Relaxed structures: P42/mnm IrO2(100) on P-421m BaTe3(100)

5 cells of IrO2(100) on 2 of BaTe3(100), with [010] along [001]; the film is strained by +0.9% and −1.0% in the plane and +0.4% along its normal. The learned potential PET-MAD placed the film on the substrate, for up to three pairs of terminations. DFT then relaxed up to 6 Å on each side of the interface, with the rest of the substrate held and the rest of the film rigid, and the same atoms of each slab alone.

The interface (12 Ba, 30 Ir, 60 O and 36 Te atoms), relaxed in r2SCAN+rVV10:
138
Lattice="4.4264 0 0 0 15.9417 0 0 0 50.4" pbc="T T F"
Te 2.178 1.982 6.549
Te 2.178 9.953 6.549
Te 3.931 0.34 7.987
Te 3.931 8.311 7.987
Ba 0.004 3.974 8.549
Ba 0.004 11.945 8.549
Te 2.253 6.573 9.61
Te 2.253 14.544 9.61
Te 2.222 2.357 10.675
Te 2.222 10.328 10.675
Ba 0 0 12.225
Te 0.537 3.985 12.225
Ba 0 7.971 12.225
Te 0.537 11.956 12.225
Te 2.197 5.586 13.825
Te 2.197 13.557 13.825
Te 2.229 1.601 14.609
Te 2.229 9.572 14.609
Te 3.889 0 16.21
Ba 0 3.985 16.21
Te 3.889 7.971 16.21
Ba 0 11.956 16.21
Te 2.229 6.37 17.811
Te 2.229 14.341 17.811
Te 2.197 2.385 18.595
Te 2.197 10.356 18.595
Ba 0 0 20.196
Te 0.537 3.985 20.196
Ba 0 7.971 20.196
Te 0.537 11.956 20.196
Te 2.197 5.586 21.796
Te 2.197 13.557 21.796
Te 2.229 1.601 22.58
Te 2.229 9.572 22.58
Te 3.889 0 24.181
Ba 0 3.985 24.181
Te 3.889 7.971 24.181
Ba 0 11.956 24.181
Te 2.195 6.434 25.825
Te 2.184 14.331 25.834
Te 2.24 2.285 26.454
Te 2.11 10.246 26.61
Te 0.501 12.159 27.753
Te 0.562 3.98 27.906
Ba 0.029 0.135 28.094
Ba 4.378 8.108 28.517
Te 2.426 5.386 29.471
Te 2.51 12.959 29.88
O 0.427 9.806 30.521
O 0.34 0.341 30.557
O 0.167 3.442 30.781
O 0.031 6.723 30.806
O 4.31 13.041 30.957
Ir 1.001 14.619 31.548
Ir 0.976 5.086 31.574
Ir 1.014 11.473 31.558
Ir 0.939 1.895 31.654
Ir 0.937 8.309 31.663
O 1.905 0.272 32.362
O 1.935 9.884 32.371
O 1.834 3.49 32.45
O 1.792 6.689 32.475
O 1.707 13.048 32.587
O 4.006 5.063 33.045
O 4.044 11.396 33.011
O 4.043 14.671 33.01
O 4.048 1.885 33.053
O 4.025 8.232 33.057
Ir 3.168 0.275 33.842
Ir 3.184 13.036 33.85
Ir 3.151 3.483 33.864
Ir 3.139 6.649 33.86
Ir 3.176 9.853 33.858
O 2.292 1.87 34.688
O 2.291 5.06 34.71
O 2.293 8.258 34.698
O 2.333 11.441 34.705
O 2.329 14.631 34.701
O 0.088 0.28 35.269
O 0.079 3.469 35.276
O 0.08 6.651 35.271
O 0.091 9.842 35.277
O 0.116 13.032 35.25
Ir 0.95 1.872 36.104
Ir 0.944 5.059 36.112
Ir 0.948 8.248 36.106
Ir 0.958 11.438 36.102
Ir 0.957 14.626 36.1
O 1.818 0.278 36.933
O 1.818 3.466 36.933
O 1.818 6.654 36.933
O 1.818 9.843 36.933
O 1.818 13.031 36.933
O 4.03 1.873 37.521
O 4.03 5.061 37.521
O 4.03 8.25 37.521
O 4.03 11.438 37.521
O 4.03 14.627 37.521
Ir 3.159 0.283 38.35
Ir 3.159 3.472 38.35
Ir 3.159 6.66 38.35
Ir 3.159 9.848 38.35
Ir 3.159 13.037 38.35
O 2.295 1.877 39.195
O 2.295 5.065 39.195
O 2.295 8.253 39.195
O 2.295 11.441 39.195
O 2.295 14.63 39.195
O 0.083 0.282 39.762
O 0.083 3.471 39.762
O 0.083 6.659 39.762
O 0.083 9.848 39.762
O 0.083 13.036 39.762
Ir 0.95 1.877 40.612
Ir 0.95 5.066 40.612
Ir 0.95 8.254 40.612
Ir 0.95 11.442 40.612
Ir 0.95 14.631 40.612
O 1.831 0.283 41.446
O 1.831 3.471 41.446
O 1.831 6.66 41.446
O 1.831 9.848 41.446
O 1.831 13.036 41.446
O 4.044 1.876 42.022
O 4.044 5.064 42.022
O 4.044 8.253 42.022
O 4.044 11.441 42.022
O 4.044 14.629 42.022
Ir 3.122 0.282 42.857
Ir 3.122 3.47 42.857
Ir 3.122 6.658 42.857
Ir 3.122 9.847 42.857
Ir 3.122 13.035 42.857
O 2.566 1.876 43.838
O 2.566 5.065 43.838
O 2.566 8.253 43.838
O 2.566 11.441 43.838
O 2.566 14.63 43.838

The strained slab of P42/mnm IrO2(100) alone (30 Ir and 60 O atoms), relaxed in r2SCAN+rVV10:
90
Lattice="4.4264 0 0 0 15.9417 0 0 0 26.88" pbc="T T F"
O 0.229 0.28 6.923
O 0.229 3.469 6.922
O 0.228 6.657 6.922
O 0.229 9.845 6.922
O 0.229 13.033 6.922
Ir 0.924 1.874 7.827
Ir 0.924 5.063 7.826
Ir 0.924 8.25 7.826
Ir 0.924 11.439 7.826
Ir 0.924 14.627 7.826
O 1.855 0.28 8.632
O 1.855 3.469 8.632
O 1.855 6.656 8.632
O 1.855 9.845 8.632
O 1.855 13.033 8.632
O 4.086 1.874 9.277
O 4.086 5.063 9.277
O 4.086 8.251 9.277
O 4.086 11.44 9.277
O 4.086 14.628 9.277
Ir 3.167 0.28 10.063
Ir 3.167 3.469 10.063
Ir 3.167 6.657 10.063
Ir 3.167 9.845 10.063
Ir 3.167 13.034 10.063
O 2.299 1.875 10.9
O 2.299 5.063 10.9
O 2.299 8.251 10.9
O 2.299 11.44 10.9
O 2.299 14.628 10.9
O 0.092 0.281 11.489
O 0.092 3.469 11.489
O 0.092 6.657 11.489
O 0.092 9.845 11.489
O 0.092 13.034 11.489
Ir 0.957 1.874 12.321
Ir 0.957 5.063 12.321
Ir 0.957 8.251 12.321
Ir 0.957 11.439 12.321
Ir 0.957 14.628 12.321
O 1.825 0.28 13.148
O 1.825 3.469 13.148
O 1.825 6.657 13.148
O 1.825 9.845 13.148
O 1.825 13.034 13.148
O 4.037 1.876 13.736
O 4.037 5.064 13.736
O 4.037 8.252 13.736
O 4.037 11.441 13.736
O 4.037 14.629 13.736
Ir 3.166 0.286 14.565
Ir 3.166 3.474 14.565
Ir 3.166 6.662 14.565
Ir 3.166 9.851 14.565
Ir 3.166 13.039 14.565
O 2.302 1.879 15.41
O 2.302 5.067 15.41
O 2.302 8.256 15.41
O 2.302 11.444 15.41
O 2.302 14.632 15.41
O 0.09 0.285 15.976
O 0.09 3.473 15.976
O 0.09 6.662 15.976
O 0.09 9.85 15.976
O 0.09 13.038 15.976
Ir 0.957 1.88 16.827
Ir 0.957 5.068 16.827
Ir 0.957 8.257 16.827
Ir 0.957 11.445 16.827
Ir 0.957 14.633 16.827
O 1.839 0.285 17.66
O 1.839 3.474 17.66
O 1.839 6.662 17.66
O 1.839 9.85 17.66
O 1.839 13.039 17.66
O 4.051 1.878 18.237
O 4.051 5.067 18.237
O 4.051 8.255 18.237
O 4.051 11.443 18.237
O 4.051 14.632 18.237
Ir 3.13 0.284 19.072
Ir 3.13 3.473 19.072
Ir 3.13 6.661 19.072
Ir 3.13 9.849 19.072
Ir 3.13 13.038 19.072
O 2.573 1.879 20.052
O 2.573 5.067 20.052
O 2.573 8.255 20.052
O 2.573 11.444 20.052
O 2.573 14.632 20.052
